Relaxed structures from a DFT study of a Ga vacancy near the interface of Al2O3 on GaN(0001)

They can include metastable forms and reference structures, such as a clean host or a free molecule. Learned potentials proposed many of the starting structures, and made any amorphous part.

A periodic cell (Al104Ga149H8N150O158, charge +4, net moment 1 μB), relaxed in HSE06:
569
Lattice="11.037 11.47 0 -11.92 11.47 0 -0.3313 -0.3754 23.6772" pbc="T T T"
N 2.495 3.972 0.001
N -3.616 5.494 0.039
N 0.338 21.541 0.028
N -0.522 4.781 0.106
N 4.713 6.223 0.138
N 0.797 10.075 0.055
N 8.295 13.924 0.114
N 2.065 15.472 0.066
N -1.012 16.245 0.135
N 0.324 1.668 0.188
N -4.501 8.545 0.154
N 6.92 8.516 0.219
N 3.902 9.33 0.238
N -7.571 9.359 0.181
N 6.09 11.647 0.236
N -0.117 13.149 0.198
N -3.218 13.924 0.171
N -4.132 16.963 0.161
N 4.302 17.734 0.172
N 1.747 7.061 0.344
N -1.407 7.827 0.298
N -2.328 10.889 0.286
N 9.133 10.871 0.288
N -5.393 11.642 0.269
N 1.227 18.523 0.253
N -1.909 19.29 0.301
Ga 4.26 4.436 0.439
Ga 1.214 5.237 0.746
Ga -8.948 10.591 0.729
Ga 2.538 10.626 0.75
Ga 4.709 12.965 0.673
Ga -9.779 13.624 0.658
Ga 1.711 13.666 0.695
Ga 6.903 15.209 0.667
Ga 3.851 15.939 0.742
Ga -1.013 3.004 0.751
Ga -1.908 6.004 0.783
Ga -4.927 6.741 0.766
Ga 6.466 6.731 0.799
Ga 0.358 8.355 0.849
Ga -5.805 9.796 0.829
Ga 5.665 9.856 0.835
Ga -0.515 11.329 0.802
Ga 7.854 12.203 0.847
Ga -6.805 12.837 0.82
Ga -1.445 14.465 0.786
Ga -4.508 15.218 0.839
Ga 0.76 16.702 0.788
Ga -2.369 17.475 0.823
Ga 3.029 19.032 0.811
Ga -0.119 19.805 0.824
Ga -0.971 22.777 0.782
Ga 3.556 7.548 0.874
Ga -2.783 9.075 0.883
Ga 8.668 9.07 0.89
Ga -3.624 12.177 0.886
N -6.4 14.73 0.987
N -9.79 13.627 2.647
N -0.957 2.971 2.712
N 1.272 5.253 2.708
N -1.855 6.018 2.739
N -4.943 6.766 2.727
N -8.957 10.583 2.699
N 2.56 10.596 2.718
N -0.503 11.352 2.747
N 4.744 12.925 2.665
N 1.681 13.662 2.669
N -1.386 14.426 2.734
N 6.959 15.197 2.671
N 3.851 15.961 2.708
N 0.754 16.727 2.736
N 2.983 19.018 2.749
N -0.978 22.809 2.728
N 0.453 8.288 2.788
N -2.719 9.068 2.809
N 8.688 9.066 2.815
N -5.812 9.786 2.766
N 5.658 9.908 2.77
N -3.62 12.137 2.811
N 7.858 12.168 2.775
N -6.742 12.71 2.778
N -4.392 15.19 2.801
N -2.389 17.5 2.779
N -0.114 19.779 2.762
N 6.151 6.813 2.931
N 3.77 7.42 2.933
Ga -6.082 14.438 3.187
Ga 3.001 12.42 3.349
Ga 5.192 14.704 3.331
Ga 0.299 1.635 3.357
Ga -0.588 4.751 3.386
Ga -3.64 5.492 3.36
Ga -1.383 7.791 3.397
Ga -4.493 8.523 3.412
Ga -7.606 9.324 3.373
Ga 3.926 9.451 3.424
Ga 0.815 10.103 3.421
Ga -2.271 10.856 3.416
Ga 9.165 10.877 3.402
Ga -5.361 11.527 3.433
Ga 6.078 11.716 3.381
Ga -8.509 12.32 3.398
Ga -0.058 13.152 3.371
Ga -3.097 13.896 3.441
Ga 8.281 13.961 3.37
Ga 2.096 15.448 3.358
Ga -0.998 16.217 3.397
Ga 4.318 17.737 3.355
Ga 1.222 18.5 3.39
Ga -1.872 19.27 3.409
Ga 0.344 21.544 3.403
Ga 2.182 3.822 3.473
N 4.867 6.71 3.532
Ga 1.725 6.988 3.45
Ga 6.936 8.671 3.458
Ga -4.108 16.948 3.46
N 4.793 6.448 4.93
N -6.289 14.703 5.139
N 0.355 1.695 5.304
N -2.727 2.479 5.321
N 2.531 3.983 5.299
N -0.517 4.751 5.326
N -3.616 5.516 5.307
N -1.395 7.801 5.339
N -7.606 9.35 5.322
N 3.882 9.402 5.336
N 9.191 10.892 5.342
N 6.086 11.678 5.322
N -8.512 12.391 5.325
N 2.989 12.418 5.303
N -0.086 13.158 5.324
N 5.206 14.705 5.29
N 2.096 15.457 5.315
N -0.986 16.218 5.343
N 4.323 17.76 5.307
N 1.221 18.509 5.336
N -1.861 19.281 5.349
N 0.342 21.569 5.342
N 1.684 7.038 5.353
N -4.497 8.578 5.35
N 6.973 8.638 5.363
N 0.797 10.105 5.354
N -2.279 10.869 5.356
N -5.383 11.631 5.356
N -3.166 13.921 5.368
N -4.08 17.004 5.354
Ga -7.59 15.947 5.791
Ga 6.581 6.854 5.926
Ga 3.413 7.642 5.926
Ga -6.735 12.897 5.922
Ga -4.509 15.194 5.932
Ga 3.872 15.975 5.929
Ga -0.081 -0.093 6.001
Ga -0.969 2.964 5.987
Ga -4.07 3.744 5.957
Ga 1.205 5.28 6.028
Ga -1.869 6.026 5.977
Ga -4.945 6.788 5.958
Ga 0.34 8.337 6.006
Ga -2.724 9.082 5.988
Ga 8.774 9.114 5.997
Ga -5.839 9.841 5.984
Ga 5.646 9.923 5.999
Ga -8.935 10.597 5.993
Ga 2.535 10.667 6
Ga -0.523 11.387 6.011
Ga -3.612 12.127 5.999
Ga 7.858 12.168 5.975
Ga 4.747 12.941 5.961
Ga -9.822 13.625 6.014
Ga 1.667 13.682 5.985
Ga -1.392 14.431 6.005
Ga 0.786 16.73 5.992
Ga -2.286 17.501 5.991
Ga 2.993 19.026 5.955
Ga -0.089 19.784 5.997
N 4.325 4.55 7.73
N 6.523 6.827 7.841
N 3.443 7.578 7.847
N 2.102 2.209 7.937
N -0.951 2.956 7.934
N -4.06 3.744 7.899
N -1.861 6.021 7.916
N -4.932 6.814 7.896
N -8.05 7.572 7.898
N 0.357 8.316 7.943
N -2.704 9.088 7.93
N -5.844 9.878 7.917
N 5.636 9.899 7.919
N -8.943 10.626 7.927
N 2.535 10.635 7.931
N -11.988 11.38 7.945
N -3.619 12.135 7.933
N 7.859 12.147 7.917
N -6.744 12.936 7.859
N 4.737 12.928 7.899
N 1.659 13.673 7.939
N -1.395 14.425 7.949
N -4.514 15.209 7.865
N 3.873 15.985 7.869
N -2.314 17.495 7.921
N -0.091 19.784 7.941
N -3.152 20.569 7.928
N 1.222 5.267 7.956
N -0.511 11.376 7.957
N 0.775 16.732 7.956
Ga -2.739 2.462 8.546
Ga 2.587 3.993 8.514
Ga -6.705 6.301 8.495
Ga 4.77 6.311 8.466
Ga -4.493 8.613 8.528
Ga 6.981 8.632 8.516
Ga -7.612 9.356 8.548
Ga 3.868 9.378 8.544
Ga -3.178 13.924 8.535
Ga -6.288 14.717 8.465
Ga 5.195 14.714 8.511
Ga 2.133 15.454 8.549
Ga -4.083 17 8.531
Ga 0.346 1.671 8.642
Ga -0.577 4.748 8.594
Ga -3.633 5.53 8.566
Ga 1.684 7.066 8.575
Ga -1.408 7.788 8.599
Ga -10.686 10.082 8.622
Ga 0.792 10.091 8.633
Ga -2.276 10.876 8.598
Ga 9.2 10.89 8.59
Ga -5.408 11.675 8.551
Ga 6.077 11.695 8.573
Ga -8.489 12.396 8.579
Ga 2.987 12.412 8.596
Ga -0.086 13.141 8.641
Ga -1.008 16.221 8.586
Ga 1.241 18.524 8.582
Ga -1.848 19.264 8.591
N -6.688 6.323 10.414
N 4.778 6.324 10.374
N 6.988 8.668 10.436
N -6.297 14.739 10.384
N 5.194 14.729 10.432
N -2.733 2.462 10.475
N 2.611 3.988 10.465
N -3.657 5.537 10.522
N 1.704 7.035 10.542
N -1.403 7.757 10.545
N -4.481 8.673 10.453
N -7.623 9.378 10.477
N 3.852 9.375 10.472
N -2.257 10.893 10.538
N 9.222 10.891 10.528
N -5.436 11.731 10.492
N 6.05 11.725 10.512
N -8.521 12.397 10.523
N 2.962 12.398 10.541
N -3.18 13.939 10.463
N 2.162 15.451 10.506
N -1.042 16.221 10.548
N -4.115 17.011 10.484
N -1.848 19.232 10.53
N 0.346 1.638 10.622
N -0.595 4.746 10.554
N -10.676 10.02 10.577
N 0.803 10.024 10.588
N -0.095 13.112 10.627
N 1.263 18.5 10.56
Ga 1.231 5.222 10.997
Ga -4.532 15.197 11.025
Ga 0.785 16.689 11.011
Ga -4.084 3.724 11.056
Ga 4.379 4.564 11.054
Ga -4.96 6.875 11.078
Ga 6.508 6.873 11.052
Ga -7.98 7.59 11.087
Ga 3.491 7.589 11.078
Ga -2.699 9.116 11.105
Ga 8.775 9.114 11.087
Ga -5.843 9.929 11.055
Ga 5.632 9.928 11.059
Ga -6.776 13.002 11.146
Ga -1.444 14.408 11.136
Ga 3.941 16.031 11.074
Ga 2.127 2.22 11.18
Ga -1.003 2.931 11.15
Ga -8.939 10.61 11.204
Ga 2.539 10.619 11.219
Ga -3.641 12.155 11.163
Ga 7.846 12.151 11.176
Ga 4.707 13 11.176
Ga 1.686 13.687 11.2
Ga -2.386 17.498 11.241
Ga -1.941 6.025 11.28
Ga 0.343 8.242 11.26
Ga -11.984 11.268 11.306
Ga -0.507 11.282 11.313
Ga -0.098 19.705 11.251
H -3.609 12.142 12.703
H 7.896 12.113 12.714
O 1.108 5.048 12.827
O -4.873 7.396 12.839
O 6.568 7.388 12.813
O -4.606 14.85 12.847
O 0.64 16.496 12.839
O -7.568 7.521 12.883
O 3.872 7.495 12.874
O -2.383 8.977 12.932
O -6.138 10.006 12.866
O 5.316 9.992 12.869
O -7.147 13.439 12.909
O 4.344 13.416 12.945
O 6.876 14.836 12.874
O 4.338 16.249 12.919
O -7.142 16.264 12.884
O -2.855 20.433 12.913
O 1.837 2.479 13.008
O 1.399 13.916 13.035
O -1.083 3.009 13.08
O -2.431 6.144 13.137
O -0.24 10.742 13.112
O -8.927 10.81 13.085
O 2.554 10.843 13.097
O -1.521 14.484 13.072
O -2.894 17.617 13.09
O -0.217 19.313 13.145
O -0.688 22.162 13.101
O 0.239 7.868 13.163
Al -3.8 19.146 13.641
Al -3.315 7.685 13.669
Al -6.318 14.793 13.711
Al 5.164 14.777 13.746
Al 0.513 3.601 13.772
Al -6.159 8.399 13.803
Al 5.278 8.38 13.79
Al 0.083 15.044 13.777
Al -2.758 2.901 13.892
Al 4.021 6.06 13.906
Al 0.837 6.389 13.938
Al -7.316 10.89 13.921
Al 4.158 10.892 13.939
Al -3.193 14.379 13.861
Al 3.623 17.555 13.904
Al 0.416 17.856 13.933
Al -0.894 9.233 14.079
Al -1.354 20.659 14.062
Al -10.35 11.078 14.329
Al 1.132 11.162 14.331
Al -9.073 13.85 14.478
Al 2.413 13.869 14.511
O -3.26 12.821 14.747
O 2.016 17.657 14.731
O -0.28 5.234 14.827
O 2.428 6.202 14.766
O 6.948 8.626 14.829
O 8.207 12.794 14.752
Al -2.558 17.217 14.834
Al -2.138 5.741 14.915
O -4.493 8.631 14.852
O -7.82 15.086 14.946
O -0.726 16.753 14.85
O 5.081 6.85 15.045
O -7.198 9.44 14.97
O 4.242 9.412 14.966
O 5.081 11.937 15.011
O -6.375 11.958 14.965
O 3.689 15.048 15.004
O -6.387 6.878 15.071
O -1.825 7.629 15.112
O -2.941 15.517 15.147
O -2.281 19.095 15.067
O 0.42 0.734 15.201
O -2.506 4.025 15.183
O 0.712 9.638 15.243
O 9.423 10.236 15.218
O -2.019 10.279 15.233
O -8.865 12.191 15.178
O 2.599 12.218 15.22
O -0.016 12.267 15.234
O 6.22 14.446 15.222
O -5.269 14.471 15.197
O 0.241 21.021 15.243
O 1.352 3.111 15.325
O 0.928 14.624 15.336
Al -1.768 12.012 15.394
Al 9.696 11.96 15.364
Al 6.568 12.648 15.584
Al -4.893 12.661 15.558
O -4.346 17.461 15.611
O -3.945 5.95 15.674
Al -3.497 9.651 15.934
Al 7.923 9.658 15.912
Al -4.96 7.339 16.126
Al 6.489 7.325 16.095
Al -4.44 15.738 16.217
Al -4.024 4.227 16.284
Al -7.408 12.295 16.438
Al 2.408 6.501 16.508
O -4.223 11.106 16.535
Al 4.043 12.315 16.494
Al 2.046 17.984 16.465
Al 0.599 1.974 16.593
Al -0.156 5.068 16.628
O 7.227 11.097 16.552
Al -0.567 16.665 16.65
Al -7.376 9.176 16.655
Al 4.058 9.163 16.651
Al 0.185 13.524 16.652
Al -7.592 15.437 16.665
Al 3.884 15.42 16.731
O -1.165 1.483 16.814
O -8.817 8.213 16.844
O -1.611 13.046 16.825
O 0.328 18.168 16.779
O 0.74 6.503 16.905
O 2.577 8.222 16.864
Al 0.968 9.113 16.898
Al -2.352 19.12 16.921
Al 0.498 20.351 16.871
O -1.745 5.817 16.97
Al -1.855 7.609 17.025
O -2.159 17.364 17.044
O -3.493 8.294 17.085
O 7.936 8.291 17.063
O -5.785 12.918 17.171
O 5.686 12.911 17.202
O -8.14 13.829 17.175
O -6.016 16.093 17.23
O 5.311 8.05 17.344
O 3.348 13.832 17.298
O 3.208 5.195 17.424
O -6.121 8.08 17.359
O 5.462 15.983 17.368
O 2.747 16.675 17.411
O 0.078 3.573 17.517
O -0.714 8.907 17.453
O -7.5 10.773 17.456
O 3.962 10.752 17.462
O -0.341 15.161 17.519
O -1.204 20.328 17.473
O -2.983 3.811 17.775
O -3.458 15.357 17.762
Al -1.989 2.413 18.029
Al -4.804 11.824 18.04
Al -2.459 13.956 18.035
Al 6.657 11.815 18.069
O -10.414 12.81 18.096
O 1.031 12.922 18.174
O -9.95 9.78 18.461
O 1.536 9.87 18.492
Al -2.435 5.356 18.694
Al -8.876 13.663 18.735
Al -2.866 16.889 18.732
O 8.022 12.608 18.756
O -3.482 12.667 18.759
O -1.79 7.205 19.006
Al 2.83 13.794 18.984
Al -6.02 16.199 19.005
Al -6.406 7.683 19.061
Al 5.051 7.709 19.057
Al -1.212 9.338 19.12
O -5.583 10.805 19.246
Al -10.435 11.352 19.195
Al 1.069 11.469 19.222
Al 5.431 16.106 19.189
O -2.274 18.712 19.166
Al -1.711 20.692 19.159
Al 2.914 5.303 19.326
Al -7.397 10.648 19.342
O 5.868 10.788 19.265
O -0.655 11.06 19.327
O -1.109 22.44 19.323
Al 0.251 3.463 19.376
O 2.125 3.608 19.415
O -6.847 6.017 19.412
O 4.646 6.032 19.439
O -7.734 8.813 19.44
O 3.719 8.812 19.447
O -2.805 10.145 19.39
O 8.645 10.104 19.428
Al 4.051 10.651 19.356
O -7.072 14.818 19.443
Al -0.148 14.951 19.375
O 1.688 15.154 19.422
Al 2.471 16.797 19.38
O 1.185 18.1 19.448
O -0.942 2.165 19.471
O -0.805 4.944 19.485
O 1.658 6.63 19.459
O -1.421 13.714 19.477
O -1.262 16.43 19.524
O -8.54 12.095 19.603
O 2.927 12.071 19.616
O -3.961 5.2 19.706
Al 1.917 8.444 19.657
Al 9.389 11.93 19.685
Al -2.095 12.005 19.686
O 4.35 14.746 19.682
O -4.447 16.683 19.716
Al 1.494 19.898 19.657
Al -0.216 6.667 19.812
O -4.986 8.104 19.949
Al -4.38 9.698 19.873
Al 7.065 9.697 19.914
Al -0.666 18.135 19.893
O 6.458 8.099 19.975
O 0.095 8.508 20.088
O -0.334 19.969 20.135
O -10.326 11.18 21.132
Al -6.708 14.419 21.103
O 1.123 11.179 21.156
O 0.501 3.583 21.299
O 3.024 5.127 21.263
O -7.493 10.624 21.313
O 0.055 15.071 21.326
O 2.587 16.626 21.313
O 3.949 10.607 21.352
O -2.662 12.128 21.426
O 8.858 12.088 21.422
O 6.271 13.551 21.361
O -9.431 8.64 21.476
O 2.015 8.62 21.496
O -5.311 13.544 21.523
O 5.353 16.242 21.541
O -2.534 3.848 21.586
Al -3.89 5.128 21.639
O -0.685 6.319 21.567
O -4.254 9.763 21.647
Al -8.721 11.919 21.649
O 2.953 13.75 21.566
O -8.367 13.799 21.604
Al 4.782 14.414 21.551
O -3.046 15.317 21.63
O -6.184 16.139 21.629
Al -4.389 16.57 21.647
O -1.159 17.771 21.621
Al 2.222 3.61 21.721
O -3.45 6.916 21.734
O 7.198 9.738 21.691
Al 2.707 11.925 21.682
O -6.641 7.638 21.755
O 4.805 7.631 21.786
O -1.457 9.272 21.763
Al 0.461 9.589 21.772
Al 1.773 15.115 21.833
O -3.965 18.341 21.785
O -1.931 20.705 21.761
Al 0.029 21.036 21.752
Al -0.893 4.52 21.881
Al 4.456 5.894 21.897
Al -4.843 8.064 21.885
Al 6.599 8.054 21.919
Al 7.885 13.597 21.9
Al -1.356 15.968 21.909
Al -7.805 8.997 21.993
Al 3.632 8.997 22.03
Al -3.646 13.596 21.966
Al 4.029 17.365 21.986
Al -1.844 7.527 22.143
Al -2.731 10.483 22.138
Al 8.742 10.46 22.139
Al -2.336 18.974 22.145
H -0.044 1.268 22.846
H 5.792 11.245 22.894
H -5.708 11.259 22.926
H -0.468 12.759 22.856
H 0.896 18.173 22.912
H 1.476 6.767 23.004
N -8.821 11.975 23.65
N 2.645 11.971 23.665
N 4.808 14.338 23.659
